Relaxed crystal structures

Zr2AlSb2 (Immm), relaxed in r2SCAN+rVV10:
{"group": "Immm", "cell": {"a": 3.809, "b": 7.614, "c": 7.645}, "sites": [["Zr", "4i", 0, 0, 0.2846], ["Al", "2b", 0, 0.5, 0.5], ["Sb", "4g", 0, 0.2798, 0]]}

Zr2AlSb2 (Cmce), relaxed in r2SCAN+rVV10:
{"group": "Cmce", "cell": {"a": 5.961, "b": 21.064, "c": 7.17}, "sites": [["Zr", "8e", 0.25, 0.1774, 0.25], ["Zr", "8f", 0, 0.072, 0.9294], ["Al", "8e", 0.25, 0.0325, 0.25], ["Sb", "8f", 0, 0.2117, 0.9004], ["Sb", "8f", 0, 0.111, 0.5438]]}

Zr2AlSb2 (P4/nmm), relaxed in r2SCAN+rVV10:
{"group": "P4/nmm", "origin": 2, "cell": {"a": 3.966, "c": 14.432}, "sites": [["Al", "2a", 0.75, 0.25, 0], ["Zr", "2c", 0.25, 0.25, 0.1567], ["Sb", "2c", 0.75, 0.75, 0.2041], ["Sb", "2c", 0.25, 0.25, 0.3686], ["Zr", "2c", 0.75, 0.75, 0.4276]]}

Zr2AlSb2 (P1), relaxed in r2SCAN+rVV10:
{"group": "P1", "cell": {"a": 5.631, "b": 5.612, "c": 54.863, "alpha": 89.42, "beta": 89.95, "gamma": 90.08}, "sites": [["Al", "1a", 0, 0, 0], ["Al", "1a", 0.4951, 0.5044, -0.0002], ["Sb", "1a", 0.5014, 0.0059, -0.0001], ["Sb", "1a", -0.0064, 0.4979, -0.0003], ["Zr", "1a", 0.2452, 0.2531, 0.0419], ["Zr", "1a", 0.7449, 0.7481, 0.0412], ["Sb", "1a", 0.2428, 0.7493, 0.0552], ["Sb", "1a", 0.7497, 0.247, 0.0629], ["Zr", "1a", 0.7654, 0.3906, 0.1182], ["Zr", "1a", 0.4885, 0.9167, 0.0975], ["Sb", "1a", 0.9658, 0.8727, 0.117], ["Sb", "1a", 0.2728, 0.3927, 0.0985], ["Zr", "1a", 0.2689, 0.1678, 0.1483], ["Zr", "1a", 0.9821, 0.6716, 0.1707], ["Sb", "1a", 0.4684, 0.6837, 0.1502], ["Sb", "1a", 0.7833, 0.1834, 0.1684], ["Zr", "1a", 0.7694, 0.3772, 0.2221], ["Zr", "1a", 0.4849, 0.8793, 0.2003], ["Sb", "1a", 0.971, 0.8654, 0.2208], ["Sb", "1a", 0.2833, 0.3659, 0.2016], ["Zr", "1a", 0.2696, 0.1637, 0.252], ["Zr", "1a", 0.9837, 0.6619, 0.274], ["Sb", "1a", 0.4703, 0.6764, 0.2534], ["Sb", "1a", 0.7833, 0.1747, 0.2725], ["Zr", "1a", 0.7692, 0.3672, 0.3255], ["Zr", "1a", 0.4834, 0.8698, 0.3036], ["Sb", "1a", 0.9699, 0.8549, 0.3242], ["Sb", "1a", 0.2828, 0.3566, 0.305], ["Zr", "1a", 0.2692, 0.1539, 0.3554], ["Zr", "1a", 0.9829, 0.6517, 0.3773], ["Sb", "1a", 0.4697, 0.6665, 0.3567], ["Sb", "1a", 0.7824, 0.1649, 0.3759], ["Zr", "1a", 0.7682, 0.3574, 0.4289], ["Zr", "1a", 0.4827, 0.8599, 0.407], ["Sb", "1a", 0.9691, 0.845, 0.4275], ["Sb", "1a", 0.2822, 0.3469, 0.4085], ["Zr", "1a", 0.2681, 0.1437, 0.4588], ["Zr", "1a", 0.983, 0.6421, 0.4805], ["Sb", "1a", 0.4693, 0.656, 0.4602], ["Sb", "1a", 0.7814, 0.1552, 0.4793], ["Zr", "1a", 0.7664, 0.3533, 0.5325], ["Zr", "1a", 0.4798, 0.8496, 0.5103], ["Sb", "1a", 0.9658, 0.8377, 0.5306], ["Sb", "1a", 0.2813, 0.3381, 0.5124], ["Zr", "1a", 0.2636, 0.1307, 0.5626], ["Zr", "1a", 0.9827, 0.6094, 0.5832], ["Sb", "1a", 0.4623, 0.6487, 0.5642], ["Sb", "1a", 0.7723, 0.1278, 0.5819], ["Zr", "1a", 0.7445, 0.2849, 0.6358], ["Zr", "1a", 0.262, 0.789, 0.6358], ["Sb", "1a", 0.7634, 0.7847, 0.6282], ["Sb", "1a", 0.2501, 0.2871, 0.6175], ["Al", "1a", -0.0005, 0.0355, 0.6779], ["Al", "1a", 0.4986, 0.5361, 0.6778], ["Al", "1a", 0.4964, 0.037, 0.6779], ["Al", "1a", 0.001, 0.5349, 0.6773], ["Zr", "1a", 0.2485, 0.2816, 0.7184], ["Zr", "1a", 0.7491, 0.7808, 0.718], ["Al", "1a", 0.7489, 0.2813, 0.7167], ["Al", "1a", 0.2489, 0.7817, 0.7168], ["Al", "1a", -0.0019, 0.0271, 0.7577], ["Al", "1a", 0.4982, 0.5271, 0.7577], ["Al", "1a", 0.4979, 0.0272, 0.7577], ["Al", "1a", -0.0017, 0.5272, 0.7577], ["Zr", "1a", 0.7475, 0.2728, 0.8005], ["Zr", "1a", 0.2478, 0.7731, 0.8005], ["Al", "1a", 0.2476, 0.2739, 0.7928], ["Al", "1a", 0.7479, 0.7736, 0.7927], ["Al", "1a", -0.0027, 0.019, 0.8412], ["Al", "1a", 0.4974, 0.5188, 0.8412], ["Sb", "1a", 0.4972, 0.0187, 0.8421], ["Sb", "1a", -0.0026, 0.5188, 0.8421], ["Zr", "1a", 0.2472, 0.2647, 0.8832], ["Zr", "1a", 0.7469, 0.7646, 0.8833], ["Sb", "1a", 0.7467, 0.2627, 0.9018], ["Sb", "1a", 0.2469, 0.7629, 0.902], ["Sb", "1a", 0.2478, 0.2586, 0.9396], ["Sb", "1a", 0.7475, 0.7587, 0.9398], ["Zr", "1a", 0.7476, 0.2569, 0.9582], ["Zr", "1a", 0.2475, 0.7566, 0.9586]]}

Zr2AlSb2 (P-4c2), relaxed in r2SCAN+rVV10:
{"group": "P-4c2", "cell": {"a": 6.952, "c": 10.313}, "sites": [["Zr", "2b", 0.5, 0.5, 0.25], ["Zr", "2c", 0, 0, 0], ["Zr", "4i", 0, 0.5, 0.166], ["Al", "4e", 0.1216, 0.1216, 0.25], ["Sb", "8j", 0.3663, 0.2102, 0.0682]]}

Zr2AlSb2 (P-4c2), relaxed in r2SCAN+rVV10:
{"group": "P-4c2", "cell": {"a": 6.744, "c": 10.582}, "sites": [["Zr", "2b", 0.5, 0.5, 0.25], ["Zr", "2c", 0, 0, 0], ["Zr", "4i", 0, 0.5, 0.137], ["Al", "4f", 0.1518, 0.1518, 0.75], ["Sb", "8j", 0.3414, 0.1872, 0.1001]]}

Zr2AlSb2 (P21), relaxed in r2SCAN+rVV10:
{"group": "P2_1", "cell": {"a": 5.605, "b": 5.689, "c": 13.932, "beta": 87.33}, "sites": [["Al", "2a", 0.7409, 0, -0.0013], ["Sb", "2a", 0.7554, 0.5008, 0.0017], ["Zr", "2a", -0.0212, 0.2436, 0.1626], ["Zr", "2a", 0.4871, 0.7644, 0.164], ["Al", "2a", 0.4749, 0.2615, 0.1893], ["Sb", "2a", -0.0152, 0.7521, 0.2347], ["Zr", "2a", 0.121, 0.758, 0.4449], ["Zr", "2a", 0.6506, 0.4711, 0.3613], ["Sb", "2a", 0.6005, 0.9557, 0.4257], ["Sb", "2a", 0.1418, 0.2676, 0.3656]]}

Zr4AlSb5 (P21), relaxed in r2SCAN+rVV10:
{"group": "P2_1", "cell": {"a": 5.579, "b": 5.656, "c": 14.662, "beta": 87.87}, "sites": [["Al", "2a", 0.7458, 0, 0.0007], ["Sb", "2a", 0.7576, 0.4996, 0.001], ["Zr", "2a", -0.0123, 0.2453, 0.1574], ["Zr", "2a", 0.4842, 0.7484, 0.1526], ["Sb", "2a", 0.4805, 0.2477, 0.2064], ["Sb", "2a", -0.0213, 0.7502, 0.2347], ["Zr", "2a", 0.1205, 0.7664, 0.4413], ["Zr", "2a", 0.6437, 0.49, 0.3646], ["Sb", "2a", 0.6011, 0.9682, 0.4365], ["Sb", "2a", 0.1196, 0.2747, 0.3713]]}

Zr2AlSb2 (Pmm2), no spin, relaxed in r2SCAN+rVV10:
{"group": "Pmm2", "cell": {"a": 3.954, "b": 3.941, "c": 56.771}, "sites": [["Al", "1a", 0, 0, 0], ["Sb", "1d", 0.5, 0.5, 0], ["Zr", "1b", 0, 0.5, 0.0406], ["Sb", "1c", 0.5, 0, 0.0588], ["Zr", "1c", 0.5, 0, 0.1127], ["Sb", "1b", 0, 0.5, 0.0961], ["Zr", "1b", 0, 0.5, 0.1485], ["Sb", "1c", 0.5, 0, 0.1644], ["Zr", "1c", 0.5, 0, 0.2193], ["Sb", "1b", 0, 0.5, 0.2035], ["Zr", "1b", 0, 0.5, 0.2555], ["Sb", "1c", 0.5, 0, 0.2713], ["Zr", "1c", 0.5, 0, 0.3264], ["Sb", "1b", 0, 0.5, 0.3107], ["Zr", "1b", 0, 0.5, 0.3627], ["Sb", "1c", 0.5, 0, 0.3784], ["Zr", "1c", 0.5, 0, 0.4336], ["Sb", "1b", 0, 0.5, 0.4178], ["Zr", "1b", 0, 0.5, 0.4698], ["Sb", "1c", 0.5, 0, 0.4856], ["Zr", "1c", 0.5, 0, 0.5406], ["Sb", "1b", 0, 0.5, 0.5249], ["Zr", "1b", 0, 0.5, 0.5769], ["Sb", "1c", 0.5, 0, 0.5927], ["Zr", "1c", 0.5, 0, 0.6467], ["Sb", "1b", 0, 0.5, 0.6329], ["Al", "1a", 0, 0, 0.6872], ["Al", "1d", 0.5, 0.5, 0.6871], ["Zr", "1b", 0, 0.5, 0.7265], ["Al", "1c", 0.5, 0, 0.7248], ["Al", "1a", 0, 0, 0.7649], ["Al", "1d", 0.5, 0.5, 0.7648], ["Zr", "1c", 0.5, 0, 0.8064], ["Al", "1b", 0, 0.5, 0.7989], ["Al", "1a", 0, 0, 0.8456], ["Sb", "1d", 0.5, 0.5, 0.8467], ["Zr", "1b", 0, 0.5, 0.8865], ["Sb", "1c", 0.5, 0, 0.9051], ["Sb", "1b", 0, 0.5, 0.941], ["Zr", "1c", 0.5, 0, 0.9597]]}

Zr2AlSb2 (P21), relaxed in r2SCAN+rVV10:
{"group": "P2_1", "cell": {"a": 5.627, "b": 5.652, "c": 40.705, "beta": 89.4}, "sites": [["Al", "2a", 0.7497, -0.001, 0], ["Al", "2a", 0.7498, 0.4988, 0], ["Al", "2a", 0.9969, 0.2492, 0.048], ["Al", "2a", 0.4967, 0.7486, 0.0481], ["Zr", "2a", 0.4964, 0.2488, 0.0559], ["Zr", "2a", 0.9958, 0.749, 0.0555], ["Al", "2a", 0.7398, 0, 0.111], ["Al", "2a", 0.2431, 0.4968, 0.1108], ["Sb", "2a", 0.7442, 0.5015, 0.1117], ["Sb", "2a", 0.2377, 0.9954, 0.1114], ["Zr", "2a", 0.9903, 0.2469, 0.1672], ["Zr", "2a", 0.4856, 0.7456, 0.166], ["Sb", "2a", 0.4875, 0.2446, 0.1861], ["Sb", "2a", 0.9837, 0.7512, 0.1955], ["Zr", "2a", 0.1257, 0.7692, 0.2704], ["Zr", "2a", 0.6514, 0.4921, 0.2427], ["Sb", "2a", 0.6075, 0.9699, 0.2688], ["Sb", "2a", 0.1266, 0.2754, 0.2442], ["Zr", "2a", 0.9013, 0.2727, 0.3111], ["Zr", "2a", 0.4051, 0.9858, 0.3411], ["Sb", "2a", 0.4178, 0.4723, 0.3136], ["Sb", "2a", 0.9174, 0.7875, 0.3381], ["Zr", "2a", 0.1122, 0.7743, 0.4103], ["Zr", "2a", 0.6141, 0.4893, 0.3811], ["Sb", "2a", 0.6, 0.9755, 0.4085], ["Sb", "2a", 0.1004, 0.288, 0.3827], ["Zr", "2a", 0.8976, 0.2747, 0.4505], ["Zr", "2a", 0.3955, 0.9885, 0.48], ["Sb", "2a", 0.4103, 0.4751, 0.4524], ["Sb", "2a", 0.9087, 0.7887, 0.478]]}

Zr2AlSb2 (Imm2), relaxed in r2SCAN+rVV10:
{"group": "Imm2", "cell": {"a": 3.944, "b": 7.967, "c": 27.854}, "sites": [["Zr", "2a", 0, 0, 0], ["Zr", "2b", 0, 0.5, 0.0015], ["Zr", "4d", 0, 0.2418, 0.7251], ["Zr", "4d", 0, 0.246, 0.1155], ["Zr", "4d", 0, 0.2509, 0.3376], ["Al", "2a", 0, 0, 0.2278], ["Al", "2a", 0, 0, 0.6108], ["Al", "4d", 0, 0.2504, 0.9198], ["Sb", "2a", 0, 0, 0.4197], ["Sb", "2a", 0, 0, 0.8041], ["Sb", "2b", 0, 0.5, 0.191], ["Sb", "2b", 0, 0.5, 0.419], ["Sb", "2b", 0, 0.5, 0.6477], ["Sb", "2b", 0, 0.5, 0.8044], ["Sb", "4d", 0, 0.2544, 0.536]]}
